Relaxed structures: Fm-3m Fe3Al(100) on R-3m LiCoO2(10-14)

2 cells of Fe3Al(100) on 2 of LiCoO2(10-14), with [010] along [1-210]; the film is strained by −2.0% and −2.6% in the plane and +2.5% along its normal. The learned potential PET-MAD placed the film on the substrate, for up to three pairs of terminations. DFT then relaxed up to 6 Å on each side of the interface, with the rest of the substrate held and the rest of the film rigid, and the same atoms of each slab alone.

The strained slab of Fm-3m Fe3Al(100) alone (8 Al and 24 Fe atoms), relaxed in r2SCAN+rVV10:
32
Lattice="5.6061 0 0 0 5.641 0 0 0 24" pbc="T T F"
Fe 1.444 1.348 6.58
Fe 4.247 1.426 6.58
Fe 1.366 4.167 6.578
Fe 4.169 4.247 6.578
Fe -0.001 2.796 8.149
Fe 2.803 5.619 8.149
Al 2.806 2.8 8.158
Al 0.003 5.615 8.157
Fe 1.401 1.388 9.676
Fe 4.204 1.386 9.676
Fe 1.403 4.207 9.677
Fe 4.206 4.207 9.677
Al 0 2.797 11.2
Fe 2.804 2.797 11.194
Fe 0.001 5.618 11.194
Al 2.803 5.618 11.2
Fe 1.402 1.387 12.737
Fe 4.205 1.387 12.737
Fe 1.402 4.207 12.737
Fe 4.205 4.207 12.737
Fe 0.001 2.797 14.212
Al 2.804 2.797 14.212
Al 0.001 5.617 14.212
Fe 2.804 5.617 14.212
Fe 1.402 1.387 15.687
Fe 4.205 1.387 15.687
Fe 1.402 4.207 15.687
Fe 4.205 4.207 15.687
Al 0.001 2.797 17.161
Fe 2.804 2.797 17.161
Fe 0.001 5.617 17.161
Al 2.804 5.617 17.161

The interface (8 Al, 18 Co, 24 Fe, 18 Li and 36 O atoms), relaxed in r2SCAN+rVV10:
104
Lattice="5.6061 0 0 0 5.641 0 0 0 43.2" pbc="T T F"
Li 0.001 0.209 7.511
Li 2.804 0.209 7.511
O 1.403 1.705 7.512
O 4.207 1.705 7.512
Co 0.001 2.945 7.616
Co 2.804 2.945 7.616
O 1.403 4.269 7.63
O 4.206 4.269 7.63
O 0 3.083 9.442
O 2.803 3.083 9.442
Li 1.399 1.497 9.519
Li 4.202 1.497 9.519
Co 1.402 4.366 9.549
Co 4.205 4.366 9.549
O 0.001 0.011 9.644
O 2.804 0.011 9.644
O 1.401 4.445 11.476
O 4.205 4.445 11.476
Co 0 0.104 11.553
Co 2.803 0.104 11.553
O 1.401 1.405 11.629
O 4.205 1.405 11.629
Li 0 2.925 11.553
Li 2.803 2.925 11.553
O 0 0.197 13.464
O 2.803 0.197 13.464
Co 1.401 1.497 13.541
Co 4.205 1.497 13.541
Li 1.401 4.318 13.541
Li 4.205 4.318 13.541
O 0 2.798 13.618
O 2.803 2.798 13.618
Li 0 0.07 15.529
Li 2.803 0.07 15.529
O 1.401 1.59 15.452
O 4.205 1.59 15.452
Co 0 2.89 15.529
Co 2.803 2.89 15.529
O 1.401 4.191 15.606
O 4.205 4.191 15.606
O 0 2.983 17.44
O 2.803 2.983 17.44
Li 1.401 1.462 17.517
Li 4.205 1.462 17.517
Co 1.401 4.283 17.517
Co 4.205 4.283 17.517
O 0 5.584 17.594
O 2.803 5.584 17.594
O 1.402 4.378 19.419
O 4.205 4.379 19.419
Co -0.001 0.03 19.505
Co 2.804 0.03 19.505
Li 2.806 2.852 19.515
Li 5.604 2.852 19.515
O 1.402 1.323 19.605
O 4.205 1.322 19.593
O 2.805 0.117 21.41
O 5.605 0.117 21.41
Co 1.402 1.425 21.492
Co 4.205 1.433 21.496
O 0.004 2.707 21.527
O 2.8 2.707 21.527
Li 1.402 4.161 21.468
Li 4.205 4.169 21.471
Li 0.006 5.569 23.297
Li 2.799 5.569 23.297
O 1.402 1.457 23.504
O 4.205 1.53 23.459
Co 2.805 2.845 23.633
Co 5.605 2.845 23.633
O 1.402 4.147 23.567
O 4.205 4.216 23.606
Al 1.402 1.378 25.353
Al 4.205 4.273 25.407
Fe 4.205 1.422 25.472
Fe 1.402 4.23 25.504
Fe 0.001 2.814 26.841
Fe 2.805 2.814 26.841
Fe 0.001 0.02 26.873
Fe 2.804 0.02 26.873
Al 1.403 4.23 28.342
Fe 1.403 1.427 28.365
Al 4.206 1.425 28.365
Fe 4.206 4.227 28.353
Fe 0.004 0.002 29.893
Fe 2.802 0.002 29.893
Fe 0.003 2.832 29.902
Fe 2.802 2.831 29.902
Al 1.403 1.416 31.447
Fe 4.206 1.416 31.447
Fe 1.403 4.237 31.447
Al 4.206 4.237 31.447
Fe 0.001 0.006 32.922
Fe 2.804 0.006 32.922
Fe 0.001 2.827 32.922
Fe 2.804 2.827 32.922
Fe 1.403 1.416 34.397
Al 4.206 1.416 34.397
Al 1.403 4.237 34.397
Fe 4.206 4.237 34.397
Fe 0.001 0.006 35.871
Fe 2.804 0.006 35.871
Fe 0.001 2.827 35.871
Fe 2.804 2.827 35.871

The strained slab of Fm-3m Fe3Al(100) alone (8 Al and 24 Fe atoms), relaxed in r2SCAN+rVV10:
32
Lattice="5.6061 0 0 0 5.641 0 0 0 24" pbc="T T F"
Al 1.405 1.4 6.724
Al 4.208 4.22 6.724
Fe 4.208 1.4 6.846
Fe 1.405 4.22 6.846
Fe 0.003 2.81 8.181
Fe 2.806 2.81 8.181
Fe 0.003 5.63 8.181
Fe 2.806 5.63 8.181
Fe 1.405 1.4 9.678
Al 4.208 1.399 9.682
Al 1.405 4.22 9.682
Fe 4.208 4.22 9.678
Fe 0.004 2.81 11.209
Fe 2.807 2.81 11.209
Fe 0.004 5.63 11.209
Fe 2.807 5.63 11.209
Al 1.405 1.399 12.737
Fe 4.208 1.399 12.737
Fe 1.405 4.22 12.737
Al 4.208 4.22 12.737
Fe 0.004 2.81 14.212
Fe 2.807 2.81 14.212
Fe 0.004 5.63 14.212
Fe 2.807 5.63 14.212
Fe 1.405 1.399 15.687
Al 4.208 1.399 15.687
Al 1.405 4.22 15.687
Fe 4.208 4.22 15.687
Fe 0.004 2.81 17.161
Fe 2.807 2.81 17.161
Fe 0.004 5.63 17.161
Fe 2.807 5.63 17.161
